Relaxed point defects in Zn2Ge2AsP3 (C2)

Each is one defect in a periodic cell, named by the atoms that it adds and removes. Nearby atoms may have rearranged, and its site needn't be the most stable one. Unless it was free, the lattice is the bulk crystal's, which may come from another functional.

One P vacancy (As6Ge12P17Zn12, charge -3), loosely relaxed in r2SCAN:
47
Lattice="3.5916 -8.2382 4.9208 3.5916 8.2382 4.9208 -4.9615 0 9.8431" pbc="T T T"
P 1.247 1.358 3.654
P 1.263 -4.043 3.846
Zn -0.611 0.034 4.287
As 3.55 -1.462 4.989
As 3.567 4.174 4.964
As 3.616 -6.713 5.071
Zn 1.658 2.698 5.55
Zn 1.761 -2.86 6.24
P -0.116 -1.317 6.173
Ge 4.21 0.047 6.772
Ge 4.204 5.547 6.892
Ge 4.01 -5.174 7.082
P 2.35 1.369 7.379
P 2.352 6.893 7.376
Ge 0.693 -5.154 7.664
Ge 0.499 5.549 7.865
Ge 0.491 0.046 7.987
Zn 2.927 -2.862 8.527
P 4.805 -1.32 8.583
P -1.294 1.446 8.574
Zn 3.045 2.696 9.211
Zn -3.103 0.048 9.26
As 1.099 -6.698 9.675
As 1.148 -1.461 9.772
As 1.135 4.173 9.789
Zn -0.809 -2.808 10.411
Zn 5.31 0.035 10.466
Zn -0.743 2.749 10.481
P 3.441 -4.043 10.912
P -2.547 -1.356 11.108
P 3.457 1.362 11.109
P -2.519 4.12 11.165
Ge 1.694 -5.428 11.639
Ge 1.671 0.004 11.66
Ge 1.661 5.592 11.719
P -0.131 -4.106 12.299
P -0.13 1.359 12.302
P -0.132 6.966 12.295
Ge -1.928 0.001 12.942
Ge -1.927 5.593 12.88
Ge -1.951 -5.43 12.963
P 2.256 4.124 13.433
P 2.288 -1.352 13.493
Zn 0.482 2.749 14.122
Zn 0.547 -2.808 14.188
Zn 2.853 0.061 15.331
P 1.035 1.445 16.026

One P vacancy (As6Ge12P17Zn12, charge +1), loosely relaxed in r2SCAN:
47
Lattice="3.5916 -8.2382 4.9208 3.5916 8.2382 4.9208 -4.9615 0 9.8431" pbc="T T T"
P 1.144 1.419 3.649
Zn -0.615 -0.013 4.287
As 3.612 -6.79 4.976
Zn 1.62 -2.591 5.347
Zn 1.722 2.696 5.524
P -0.1 -1.33 6.21
P -0.064 4.111 6.174
Ge 4.182 0.08 6.785
Ge 4.174 5.533 6.794
Ge 4.01 -5.316 6.873
P 2.35 1.398 7.376
P 2.351 6.864 7.377
Ge 0.701 -5.311 7.878
Ge 0.522 0.081 7.973
Ge 0.528 5.538 7.967
P -1.25 -4.084 8.559
P 4.804 -1.322 8.551
P -1.312 1.417 8.581
P 4.767 4.106 8.585
Zn -3.07 -0.02 9.23
Zn 2.978 2.692 9.231
Zn 3.083 -2.575 9.427
As 1.098 -6.794 9.776
As 1.064 -1.337 9.849
As 1.089 4.134 9.858
Zn -0.817 -2.797 10.47
Zn 5.32 -0.004 10.474
Zn -0.811 2.72 10.487
P -2.574 -1.344 11.105
P 3.554 1.421 11.109
Ge 1.68 -5.449 11.694
Ge 1.717 0.074 11.728
Ge 1.681 5.551 11.735
P -0.132 -4.102 12.296
P -0.132 1.39 12.3
P -0.13 6.924 12.3
Ge -1.94 -5.451 12.901
Ge -1.981 0.072 12.871
Ge -1.942 5.554 12.865
P 2.308 -1.342 13.493
Zn 0.55 -2.796 14.125
Zn 0.551 2.722 14.111
As -1.348 4.136 14.738
As -1.333 -1.34 14.753
Zn 2.814 -0.018 15.368
P 0.988 -4.08 16.037
P 1.051 1.413 16.013

One P vacancy (As6Ge12P17Zn12, charge -1), loosely relaxed in r2SCAN:
47
Lattice="3.5916 -8.2382 4.9208 3.5916 8.2382 4.9208 -4.9615 0 9.8431" pbc="T T T"
P 1.192 1.392 3.633
Zn -0.627 0.036 4.27
As 3.56 4.148 4.899
As 3.6 -1.433 4.967
As 3.618 -6.689 5.088
Zn 1.582 -2.725 5.502
Zn 1.701 2.666 5.524
P -0.133 -1.326 6.191
P -0.066 4.107 6.169
Ge 4.191 0.054 6.79
Ge 4.168 5.532 6.798
Ge 4.06 -5.089 7.032
P 2.351 1.368 7.373
P 2.352 6.866 7.381
Ge 0.646 -5.088 7.708
Ge 0.511 0.06 7.963
Ge 0.532 5.536 7.963
P 4.839 -1.315 8.572
P -1.299 1.415 8.568
P 4.771 4.1 8.587
Zn 3 2.662 9.224
Zn 3.114 -2.683 9.291
Zn -3.118 0.049 9.271
As 1.096 -6.689 9.662
As 1.081 -1.417 9.793
As 1.143 4.145 9.855
Zn -0.842 -2.823 10.444
Zn 5.334 0.044 10.496
Zn -0.731 2.7 10.488
P -2.575 -1.363 11.106
P 3.504 1.394 11.122
P -2.472 4.128 11.116
Ge 1.677 -5.457 11.66
Ge 1.72 0.012 11.687
Ge 1.643 5.574 11.759
P -0.13 -4.114 12.295
P -0.131 1.307 12.301
P -0.129 6.985 12.299
Ge -1.904 5.577 12.84
Ge -1.932 -5.461 12.934
Ge -1.985 0.011 12.913
P 2.313 -1.356 13.496
P 2.215 4.124 13.477
Zn 0.575 -2.817 14.15
Zn 0.471 2.702 14.112
Zn 2.863 0.056 15.33
P 1.036 1.413 16.027

One P vacancy (As6Ge12P17Zn12, charge -2, atomic moments summing to 0.5 μB), relaxed in r2SCAN:
47
Lattice="3.5916 -8.2382 4.9208 3.5916 8.2382 4.9208 -4.9615 0 9.8431" pbc="T T T"
P 1.228 1.383 3.664
P 1.241 -4.065 3.805
Zn -0.61 0.032 4.282
As 3.576 4.168 4.94
As 3.537 -1.47 5.019
As 3.605 -6.674 5.104
Zn 1.675 2.706 5.555
Zn 1.691 -2.968 6.091
P -0.095 -1.338 6.183
Ge 4.203 0.052 6.781
Ge 4.196 5.541 6.87
Ge 4.081 -5.113 7.081
P 2.352 1.377 7.377
P 2.353 6.886 7.379
Ge 0.62 -5.106 7.663
Ge 0.507 5.545 7.889
Ge 0.498 0.055 7.974
P 4.797 -1.333 8.575
P -1.298 1.442 8.568
Zn 3.004 -2.95 8.689
Zn 3.028 2.704 9.202
Zn -3.113 0.071 9.282
As 1.108 -6.669 9.646
As 1.148 -1.467 9.74
As 1.127 4.168 9.814
Zn -0.813 -2.797 10.426
Zn 5.316 0.035 10.476
Zn -0.736 2.718 10.493
P 3.464 -4.06 10.951
P -2.56 -1.351 11.112
P 3.474 1.383 11.094
P -2.482 4.145 11.147
Ge 1.692 -5.427 11.641
Ge 1.701 -0.01 11.648
Ge 1.648 5.609 11.727
P -0.13 -4.103 12.298
P -0.13 1.306 12.3
P -0.129 7.008 12.297
Ge -1.961 -0.011 12.949
Ge -1.908 5.61 12.873
Ge -1.946 -5.431 12.958
P 2.22 4.143 13.45
P 2.297 -1.348 13.487
Zn 0.475 2.717 14.107
Zn 0.543 -2.79 14.172
Zn 2.856 0.078 15.313
P 1.036 1.441 16.03

One As vacancy (As5Ge12P18Zn12, charge -3), loosely relaxed in r2SCAN:
47
Lattice="3.5916 -8.2382 4.9208 3.5916 8.2382 4.9208 -4.9615 0 9.8431" pbc="T T T"
P 1.23 1.463 3.627
P 1.211 -4.068 3.654
Zn -0.559 0.028 4.256
Zn 1.678 -2.776 5.574
Zn 1.718 2.746 5.55
P -0.099 -1.303 6.191
Ge 4.164 -5.685 6.441
Ge 4.163 0.08 6.789
Ge 4.193 5.591 6.842
P 2.431 -4.16 7.329
P 2.349 6.964 7.308
P 2.288 1.394 7.415
Ge 0.569 -5.388 7.925
Ge 0.398 0.09 8.019
Ge 0.563 5.595 7.952
P -1.287 -4.076 8.575
P 4.777 -1.301 8.589
P -1.52 1.408 8.652
Zn 3.011 -2.781 9.156
Zn 3.029 2.766 9.215
Zn -3.717 0.123 9.483
As 1.113 -6.796 9.841
As 1.112 -1.362 9.839
As 1.112 4.161 9.847
Zn 5.901 0.104 10.217
Zn -0.794 -2.773 10.519
Zn -0.805 2.764 10.47
P 3.738 1.407 11.029
P 3.505 -4.074 11.107
P -2.562 -1.292 11.091
Ge 1.827 0.086 11.665
Ge 1.66 5.602 11.738
Ge 1.654 -5.385 11.757
P -0.205 -4.146 12.342
P -0.068 1.389 12.267
P -0.133 6.971 12.382
Ge -1.969 5.59 12.839
Ge -1.941 0.078 12.9
Ge -1.922 -5.676 13.237
P 2.326 -1.302 13.494
Zn 0.547 -2.771 14.107
Zn 0.503 2.739 14.134
As -1.368 -1.351 14.764
As -1.367 4.209 14.761
Zn 2.783 0.029 15.428
P 1.02 -4.064 16.024
P 0.994 1.462 16.059

One As vacancy (As5Ge12P18Zn12, charge +1), loosely relaxed in r2SCAN:
47
Lattice="3.5916 -8.2382 4.9208 3.5916 8.2382 4.9208 -4.9615 0 9.8431" pbc="T T T"
P 1.176 1.479 3.538
P 1.222 -4.059 3.727
Zn -0.548 0.055 4.291
As 3.592 -1.304 4.921
Zn 1.667 2.756 5.536
Zn 1.685 -2.696 5.589
P -0.091 -1.28 6.186
Ge 4.108 -5.476 6.537
Ge 4.172 0.116 6.793
Ge 4.219 5.519 6.807
P 2.362 -4.107 7.335
P 2.318 1.423 7.375
P 2.405 6.871 7.424
Ge 0.538 -5.4 7.966
Ge 0.497 0.08 7.997
Ge 0.516 5.58 7.979
P -1.279 -4.052 8.573
P 4.785 -1.316 8.558
P -1.339 1.448 8.613
Zn -2.916 -0.191 9.131
Zn 3.009 -2.774 9.175
Zn 3.009 2.774 9.187
As 1.112 -6.817 9.843
As 1.107 -1.365 9.839
As 1.112 4.165 9.841
Zn -0.798 -2.769 10.502
Zn -0.786 2.776 10.502
Zn 5.136 -0.204 10.551
P 3.5 -4.051 11.106
P -2.567 -1.307 11.122
P 3.563 1.441 11.073
Ge 1.684 -5.394 11.719
Ge 1.727 0.075 11.685
Ge 1.706 5.582 11.703
P -0.144 -4.1 12.345
P -0.095 1.416 12.309
P -0.179 6.876 12.262
Ge -1.952 0.116 12.896
Ge -1.991 5.517 12.876
Ge -1.883 -5.469 13.143
P 2.313 -1.283 13.499
Zn 0.536 -2.696 14.098
Zn 0.556 2.753 14.147
As -1.367 4.135 14.764
Zn 2.77 0.054 15.391
P 1.003 -4.057 15.958
P 1.046 1.473 16.148

One As vacancy (As5Ge12P18Zn12, charge -1), loosely relaxed in r2SCAN:
47
Lattice="3.5916 -8.2382 4.9208 3.5916 8.2382 4.9208 -4.9615 0 9.8431" pbc="T T T"
P 1.252 -4.099 3.658
P 1.231 1.48 3.705
Zn -0.535 0.057 4.308
As 3.592 -1.357 4.92
Zn 1.695 -2.788 5.572
Zn 1.706 2.766 5.604
P -0.065 -1.301 6.192
Ge 4.163 -5.717 6.554
Ge 4.181 0.113 6.743
Ge 4.207 5.547 6.817
P 2.436 -4.164 7.332
P 2.338 1.406 7.422
P 2.397 6.928 7.399
Ge 0.567 -5.362 7.974
Ge 0.5 0.081 7.998
Ge 0.519 5.616 7.96
P -1.287 -4.038 8.577
P 4.799 -1.271 8.552
P -1.325 1.49 8.599
Zn 3.025 -2.773 9.138
Zn -2.982 -0.062 9.181
Zn 3.021 2.812 9.191
As 1.112 -6.806 9.843
As 1.108 -1.371 9.839
As 1.115 4.213 9.844
Zn -0.816 -2.765 10.537
Zn 5.188 -0.086 10.507
Zn -0.795 2.817 10.498
P 3.507 -4.034 11.102
P -2.587 -1.266 11.128
P 3.546 1.48 11.087
Ge 1.658 -5.356 11.711
Ge 1.721 0.076 11.687
Ge 1.707 5.62 11.726
P -0.216 -4.156 12.345
P -0.118 1.402 12.261
P -0.167 6.938 12.287
Ge -1.96 0.111 12.942
Ge -1.978 5.557 12.867
Ge -1.925 -5.718 13.125
P 2.288 -1.306 13.493
Zn 0.527 -2.787 14.113
Zn 0.513 2.764 14.078
As -1.37 4.178 14.76
Zn 2.756 0.054 15.375
P 0.977 -4.092 16.03
P 0.99 1.478 15.977

One Zn vacancy (As6Ge12P18Zn11, charge -2), loosely relaxed in r2SCAN:
47
Lattice="3.5916 -8.2382 4.9208 3.5916 8.2382 4.9208 -4.9615 0 9.8431" pbc="T T T"
P 1.047 1.334 3.64
P 1.177 -4.055 3.652
As 3.587 -6.811 4.931
As 3.572 -1.319 4.907
As 3.557 4.154 4.932
Zn 1.653 2.673 5.498
Zn 1.619 -2.68 5.568
P -0.175 -1.217 6.085
Ge 4.183 -5.412 6.829
Ge 4.197 0.076 6.793
Ge 4.113 5.614 6.807
P 2.325 -4.073 7.356
P 2.348 1.389 7.38
P 2.377 6.97 7.545
Ge 0.506 0.03 7.937
Ge 0.56 5.584 7.931
Ge 0.54 -5.443 8.037
P -1.295 -4.08 8.59
P 4.795 -1.317 8.602
P -1.276 1.428 8.587
Zn 3.006 -2.767 9.199
Zn -3.069 0.008 9.208
Zn 2.988 2.751 9.208
As 1.368 -6.942 9.765
As 1.115 -1.339 9.849
As 1.1 4.171 9.842
Zn -0.794 -2.75 10.486
Zn -0.782 2.759 10.483
Zn 5.321 -0.038 10.563
P 3.501 -4.094 11.103
P -2.574 -1.324 11.11
P 3.524 1.436 11.111
Ge 1.683 -5.471 11.671
Ge 1.71 0.088 11.72
Ge 1.743 5.583 11.719
P -0.122 -4.105 12.3
P -0.133 1.405 12.307
P -0.118 6.89 12.3
Ge -1.966 -5.405 12.893
Ge -2.013 0.134 12.888
Ge -1.95 5.572 12.889
P 2.315 -1.321 13.499
Zn 0.515 -2.724 14.115
Zn 0.504 2.755 14.14
Zn 2.942 0.046 15.362
P 1.021 -4.05 16.017
P 1.075 1.414 16.015

One Ge vacancy (As6Ge11P18Zn12, charge -4), loosely relaxed in r2SCAN:
47
Lattice="3.5916 -8.2382 4.9208 3.5916 8.2382 4.9208 -4.9615 0 9.8431" pbc="T T T"
P 1.147 1.48 3.438
P 1.227 -4.081 3.652
Zn -0.501 0.058 4.267
As 3.519 4.192 4.882
As 3.705 -6.553 5.197
Zn 1.648 2.63 5.421
Zn 1.728 -2.825 5.668
P -0.071 -1.312 6.175
Ge 4.189 0.05 6.791
Ge 4.188 5.546 6.782
P 2.47 -4.278 7.324
P 2.356 1.406 7.36
P 2.369 6.903 7.372
Ge 0.546 5.561 7.931
Ge 0.553 -5.293 7.955
Ge 0.517 0.089 7.971
P 4.811 -1.313 8.592
P -1.29 1.442 8.599
Zn 2.985 -2.817 9.064
Zn 3.026 2.749 9.208
Zn -3.191 0.105 9.285
As 1.107 -6.805 9.808
As 1.13 -1.347 9.833
As 1.113 4.166 9.846
Zn 5.454 0.098 10.426
Zn -0.795 -2.755 10.487
Zn -0.87 2.834 10.524
P 3.51 -4.087 11.062
P -2.558 -1.323 11.119
P 3.534 1.436 11.124
Ge 1.69 -5.417 11.709
Ge 1.7 0.097 11.712
Ge 1.691 5.61 11.732
P -0.145 -4.112 12.31
P -0.175 1.362 12.292
P -0.103 6.964 12.34
Ge -1.952 5.565 12.749
Ge -1.921 -5.535 12.974
Ge -2.051 0.07 12.976
P 2.314 -1.338 13.488
P 2.226 4.168 13.517
Zn 0.424 2.749 14.104
Zn 0.604 -2.844 14.208
As -1.333 -1.396 14.778
Zn 2.822 0.013 15.394
P 1.011 1.43 15.991
P 0.866 -4.153 16.111

One Ge vacancy (As6Ge11P18Zn12, charge -3, atomic moments summing to 0.6 μB), relaxed in r2SCAN:
47
Lattice="3.5916 -8.2382 4.9208 3.5916 8.2382 4.9208 -4.9615 0 9.8431" pbc="T T T"
P 1.145 1.459 3.481
P 1.204 -4.06 3.63
Zn -0.494 0.028 4.267
As 3.537 4.184 4.864
As 3.617 -6.517 5.247
Zn 1.666 2.624 5.436
Zn 1.706 -2.775 5.581
P -0.081 -1.311 6.187
Ge 4.185 0.046 6.804
Ge 4.18 5.555 6.756
P 2.404 -4.249 7.233
P 2.353 1.406 7.382
P 2.359 6.898 7.361
Ge 0.534 -5.374 7.917
Ge 0.54 5.561 7.934
Ge 0.506 0.09 7.978
P 4.823 -1.335 8.591
P -1.298 1.473 8.617
Zn 3.036 -2.859 9.05
Zn 3.017 2.768 9.209
Zn -3.163 0.132 9.328
As 1.119 -6.821 9.804
As 1.128 -1.381 9.81
As 1.121 4.185 9.859
Zn 5.419 0.08 10.431
Zn -0.797 -2.769 10.495
Zn -0.848 2.849 10.539
P 3.518 -4.097 11.061
P -2.555 -1.304 11.125
P 3.507 1.402 11.087
Ge 1.685 -5.413 11.703
Ge 1.691 0.061 11.702
Ge 1.702 5.606 11.755
P -0.15 -4.11 12.328
P -0.173 1.35 12.28
P -0.083 6.998 12.371
Ge -1.918 5.577 12.749
Ge -1.955 -5.509 12.98
Ge -2.044 0.08 12.989
P 2.325 -1.327 13.494
P 2.261 4.15 13.523
Zn 0.451 2.727 14.099
Zn 0.62 -2.829 14.208
As -1.316 -1.392 14.774
Zn 2.824 0.018 15.407
P 1.009 1.426 16.011
P 0.91 -4.111 16.109

One interstitial P atom (As6Ge12P19Zn12, charge +1), loosely relaxed in r2SCAN:
49
Lattice="3.5916 -8.2382 4.9208 3.5916 8.2382 4.9208 -4.9615 0 9.8431" pbc="T T T"
P 1.164 -3.955 3.735
P 1.16 1.304 3.683
Zn -0.6 -0.141 4.309
As 3.554 -6.849 4.915
As 3.563 4.124 4.941
Zn 1.712 2.624 5.537
Zn 1.734 -2.715 5.627
P -0.036 4.08 6.101
P -0.05 -1.342 6.236
Ge 4.164 -5.522 6.845
Ge 4.16 0.061 6.796
Ge 4.212 5.568 6.777
P 2.385 -4.119 7.387
P 2.346 1.376 7.405
P 2.368 6.852 7.352
Ge 0.645 5.406 7.884
Ge 0.564 -5.417 7.962
Ge 0.524 0.077 8.016
P -1.236 -4.096 8.613
P 4.776 -1.314 8.58
P -1.281 1.438 8.592
Zn 3.023 -2.766 9.193
Zn -3.076 0.067 9.159
Zn 3.036 2.751 9.188
As 1.162 -6.847 9.822
As 1.126 4.086 9.847
As 1.156 -1.341 9.877
Zn -0.754 -2.727 10.477
Zn 5.275 -0.023 10.484
Zn -0.802 2.737 10.506
P -2.552 -1.318 11.029
P 3.559 1.451 11.091
Ge 1.727 -5.428 11.711
Ge 1.746 0.142 11.703
Ge 1.81 5.475 11.715
P -0.152 -4.136 12.257
P -0.123 1.393 12.317
P -0.045 6.761 12.301
Ge -1.957 0.043 12.863
Ge -2.031 5.506 12.934
Ge -2.019 -5.312 12.998
P 2.371 -1.544 13.313
Zn 0.39 -2.886 14.111
Zn 0.498 2.821 14.059
As -1.36 -1.345 14.749
P 2.215 -1.571 15.449
Zn 2.656 0.683 15.542
P 0.963 -4.155 16.054
P 0.771 1.71 16.135

One interstitial P atom (As6Ge12P19Zn12, charge +3), relaxed in r2SCAN:
49
Lattice="3.5916 -8.2382 4.9208 3.5916 8.2382 4.9208 -4.9615 0 9.8431" pbc="T T T"
P 1.178 1.31 3.617
P 1.123 -3.94 3.686
Zn -0.578 -0.136 4.314
As 3.546 -6.82 4.891
As 3.562 4.143 4.903
Zn 1.732 2.614 5.462
Zn 1.768 -2.713 5.574
P 0.018 -1.316 6.266
Ge 4.197 5.597 6.721
Ge 4.155 -5.487 6.809
Ge 4.132 0.064 6.812
P 2.36 -4.117 7.349
P 2.372 6.908 7.3
P 2.323 1.421 7.38
Ge 0.661 5.387 7.585
Ge 0.562 -5.423 7.982
Ge 0.542 0.105 8.046
P 4.757 -1.319 8.57
P -1.274 1.456 8.595
P -1.232 -4.159 8.727
Zn 2.983 -2.736 9.124
Zn -3.077 0.096 9.172
Zn 3.088 2.712 9.163
As 1.2 -6.826 9.85
As 1.155 -1.334 9.888
As 0.885 4.384 9.906
P 0.305 6.676 10.005
Zn 5.254 0.034 10.431
Zn -0.733 -2.719 10.52
Zn -0.821 2.684 10.539
P 3.514 -4.225 10.868
P -2.546 -1.329 10.996
P 3.497 1.47 11.111
Ge 1.701 -5.389 11.744
Ge 1.739 0.098 11.756
Ge 1.953 5.494 11.909
P -0.125 6.752 12.25
P -0.163 -4.091 12.314
P -0.109 1.379 12.332
Ge -1.95 0.043 12.826
Ge -2.051 5.505 12.881
Ge -2.041 -5.321 12.964
P 2.341 -1.654 13.352
Zn 0.476 2.76 14.108
Zn 0.459 -2.843 14.183
As -1.334 -1.314 14.741
Zn 2.859 0.607 15.918
P 0.991 -4.142 16.04
P 0.857 1.566 16.112

One interstitial P atom (As6Ge12P19Zn12, charge -1), loosely relaxed in r2SCAN:
49
Lattice="3.5916 -8.2382 4.9208 3.5916 8.2382 4.9208 -4.9615 0 9.8431" pbc="T T T"
P 1.343 1.313 3.6
Zn -0.638 0.136 4.16
As 3.424 4.168 4.906
Zn 1.553 -2.648 5.416
Zn 1.61 2.671 5.546
P -0.206 -1.196 6.07
P -0.049 4.192 6.29
Ge 4.534 -5.443 6.727
Ge 4.16 5.551 6.744
Ge 4.183 0.095 6.752
P 2.333 1.37 7.363
P 2.343 6.883 7.378
P 1.496 -3.633 7.492
Ge 0.126 -5.361 7.932
Ge 0.519 0.018 7.927
Ge 0.523 5.57 8.062
P 3.177 -4.62 8.285
P 4.77 4.156 8.531
P 4.964 -1.133 8.564
P -1.255 1.413 8.57
Zn -3.05 0.016 9.199
Zn 3.022 2.712 9.17
Zn 3.384 -2.562 9.358
As 1.037 -6.744 9.748
As 1.17 -1.522 9.712
As 1.2 4.166 9.871
Zn -0.792 -2.836 10.411
Zn -0.628 2.687 10.463
Zn 5.328 0.108 10.57
P -2.32 4.204 11.024
P -2.543 -1.382 11.056
P 3.424 1.393 11.079
Ge 1.666 -0.027 11.62
Ge 1.7 -5.416 11.684
Ge 1.653 5.631 11.715
P -0.128 -4.103 12.282
P -0.129 1.292 12.286
P -0.138 6.975 12.272
Ge -1.953 -5.416 12.873
Ge -1.89 -0.08 12.894
Ge -1.913 5.608 12.851
P 2.303 -1.293 13.499
P 1.947 4.179 13.526
Zn 0.588 -2.774 14.092
Zn 0.262 2.712 14.104
As -1.324 -6.787 14.778
As -1.335 -1.453 14.805
Zn 2.784 0.074 15.372
P 0.987 1.479 15.969

One interstitial P atom (As6Ge12P19Zn12, charge -3), loosely relaxed in r2SCAN:
49
Lattice="3.5916 -8.2382 4.9208 3.5916 8.2382 4.9208 -4.9615 0 9.8431" pbc="T T T"
P 1.121 1.351 3.615
P 1.209 -4.076 3.687
Zn -0.609 -0.114 4.259
As 3.454 4.217 4.788
As 3.507 -6.949 4.857
Zn 1.968 -2.808 5.525
Zn 1.639 2.733 5.477
P 0.258 -1.346 6.071
Ge 4.192 -5.498 6.678
Ge 4.125 0.073 6.822
Ge 4.142 5.457 6.757
P 2.321 1.446 7.326
P 2.316 6.838 7.32
P 2.355 -4.211 7.351
Ge 0.539 0.095 7.899
Ge 0.499 5.531 7.929
Ge 0.52 -5.468 8.036
P -1.283 -4.085 8.557
P -1.238 1.464 8.617
P 4.489 -1.253 8.662
Zn 2.862 -2.817 9.15
Zn 2.987 2.762 9.16
Zn -3.041 -0.047 9.258
As 1.005 -1.351 9.765
As 1.127 4.167 9.848
As 1.012 -7.025 9.88
Zn -0.844 -2.777 10.467
Zn 5.098 0.037 10.502
Zn -0.848 2.822 10.496
P 3.431 -4.115 11.052
P -2.59 -1.373 11.141
P 3.418 1.49 11.121
P -2.6 4.148 11.229
P -1.13 6.189 11.536
Ge 1.643 0.052 11.615
Ge 2.061 5.584 11.629
Ge 1.667 -5.52 11.696
P 0.695 7.3 12.023
P -0.149 -4.158 12.249
P -0.174 1.375 12.244
Ge -1.985 -5.446 12.876
Ge -1.978 0.036 12.913
P 2.24 -1.375 13.355
Ge -1.738 6.511 13.691
Zn 0.401 2.832 14.021
Zn 0.613 -2.967 14.136
As -1.181 -1.357 14.732
Zn 2.445 0 15.265
P 0.876 1.532 15.973

One interstitial P atom (As6Ge12P19Zn12, charge +2, atomic moments summing to 0.6 μB), loosely relaxed in r2SCAN:
49
Lattice="3.5916 -8.2382 4.9208 3.5916 8.2382 4.9208 -4.9615 0 9.8431" pbc="T T T"
P 1.201 1.337 3.642
P 1.145 -3.993 3.709
Zn -0.535 -0.133 4.308
As 3.558 -6.852 4.901
As 3.568 4.153 4.899
Zn 1.732 2.64 5.513
Zn 1.713 -2.705 5.573
P -0.033 4.081 6.076
P -0.059 -1.35 6.258
Ge 4.176 -5.495 6.799
Ge 4.126 0.029 6.801
Ge 4.194 5.563 6.767
P 2.396 -4.091 7.338
P 2.337 1.376 7.385
P 2.36 6.852 7.367
Ge 0.566 -5.379 7.909
Ge 0.64 5.365 7.864
Ge 0.527 0.067 8.025
P -1.241 -4.132 8.649
P 4.759 -1.337 8.574
P -1.294 1.411 8.602
Zn -3.109 0.027 9.113
Zn 2.996 -2.77 9.175
Zn 3.053 2.681 9.202
As 1.317 -6.675 9.806
As 1.149 4.049 9.846
As 1.147 -1.358 9.889
P 0.171 7.12 10.073
Zn -0.762 -2.736 10.49
Zn 5.3 -0.047 10.48
Zn -0.763 2.694 10.505
P -2.572 -1.337 11.008
P 3.557 1.386 11.122
P -2.575 4.075 11.106
Ge 1.741 -5.356 11.795
Ge 1.741 0.079 11.757
Ge 1.806 5.421 11.751
P -0.149 6.723 12.235
P -0.148 -4.083 12.307
P -0.106 1.362 12.323
Ge -1.947 0.035 12.83
Ge -2.069 5.496 12.869
Ge -2.01 -5.317 12.995
P 2.32 -1.612 13.446
Zn 0.477 2.787 14.068
Zn 0.447 -2.847 14.194
As -1.355 -1.347 14.735
Zn 2.751 0.884 15.541
P 0.782 1.648 16.132

One interstitial P atom (As6Ge12P19Zn12, charge -2, atomic moments summing to 0.5 μB), loosely relaxed in r2SCAN:
49
Lattice="3.5916 -8.2382 4.9208 3.5916 8.2382 4.9208 -4.9615 0 9.8431" pbc="T T T"
P 1.175 1.383 3.645
P 1.223 -4.105 3.695
Zn -0.581 -0.061 4.246
As 3.559 -6.901 4.88
As 3.517 4.195 4.87
Zn 1.903 -2.783 5.513
Zn 1.674 2.751 5.516
P 0.162 -1.351 6.074
Ge 4.226 -5.464 6.738
Ge 4.155 0.049 6.827
Ge 4.156 5.467 6.809
P 2.385 -4.137 7.346
P 2.332 1.416 7.32
P 2.334 6.864 7.335
Ge 0.543 0.062 7.901
Ge 0.509 5.563 7.92
Ge 0.53 -5.382 7.97
P -1.289 -4.054 8.534
P -1.275 1.387 8.549
P 4.39 -1.203 8.744
Zn 3.009 2.727 9.141
Zn 2.819 -2.81 9.202
Zn -3.07 -0.087 9.22
As 1.112 -6.857 9.78
As 0.981 -1.34 9.815
As 1.141 4.132 9.772
Zn -0.751 2.7 10.417
Zn -0.879 -2.759 10.451
Zn 5.156 0.095 10.53
P -2.511 4.082 11.023
P 3.464 -4.092 11.065
P -2.607 -1.363 11.142
P 3.439 1.508 11.125
Ge 1.969 5.549 11.565
Ge 1.693 -5.472 11.682
Ge 1.677 0.066 11.659
P 0.394 7.05 12.071
P -0.15 -4.143 12.208
P -0.142 1.384 12.266
Ge -1.956 -5.448 12.869
Ge -1.957 0.051 12.899
P 2.284 -1.341 13.422
Ge -1.874 6.463 13.789
Zn 0.562 -2.876 14.039
Zn 0.456 2.792 14.072
As -1.231 -1.356 14.732
Zn 2.737 0.043 15.311
P 0.981 1.449 15.993
P 2.066 -2.176 16.487

One interstitial As atom (As7Ge12P18Zn12, charge +1), loosely relaxed in r2SCAN:
49
Lattice="3.5916 -8.2382 4.9208 3.5916 8.2382 4.9208 -4.9615 0 9.8431" pbc="T T T"
P 1.238 1.351 3.589
P 1.145 -4.064 3.668
Zn -0.609 0.026 4.21
As 3.554 4.157 4.896
Zn 1.636 -2.578 5.431
Zn 1.816 2.606 5.539
P -0.14 -1.273 6.133
P -0.171 3.966 6.373
Ge 4.262 -5.457 6.706
Ge 4.209 0.18 6.654
Ge 4.153 5.545 6.77
As 2.216 -4.139 7.3
P 2.326 6.898 7.327
P 2.345 1.36 7.395
Ge 0.34 -5.499 7.943
Ge 0.478 0.063 7.948
Ge 0.458 5.658 7.961
P 5.026 -1.032 8.432
P -1.351 1.337 8.636
Zn 3.159 -2.068 9.083
P 3.606 -4.331 9.183
Zn -3.11 -0.11 9.179
Zn 2.952 2.763 9.178
As 1.064 -6.87 9.801
As 1.046 -1.357 9.838
As 1.061 4.171 9.768
Zn -0.798 -2.873 10.423
Zn -0.797 2.745 10.445
Zn 5.297 0.085 10.509
P -2.557 -1.428 11.034
P 3.43 1.395 11.041
Ge 1.669 5.581 11.634
Ge 1.628 0.085 11.693
Ge 1.556 -5.569 11.777
P -0.151 6.879 12.236
P -0.172 -4.122 12.293
P -0.179 1.4 12.258
Ge -1.96 -0.001 12.783
Ge -1.957 5.56 12.848
Ge -2.007 -5.409 12.873
P 2.219 4.173 13.423
P 2.226 -1.28 13.488
Zn 0.458 2.788 14.036
Zn 0.511 -2.764 14.082
As -1.359 -6.85 14.711
As -1.349 -1.327 14.704
Zn 2.751 0.023 15.387
P 1.026 1.542 15.921
P 1.043 -4.048 15.975
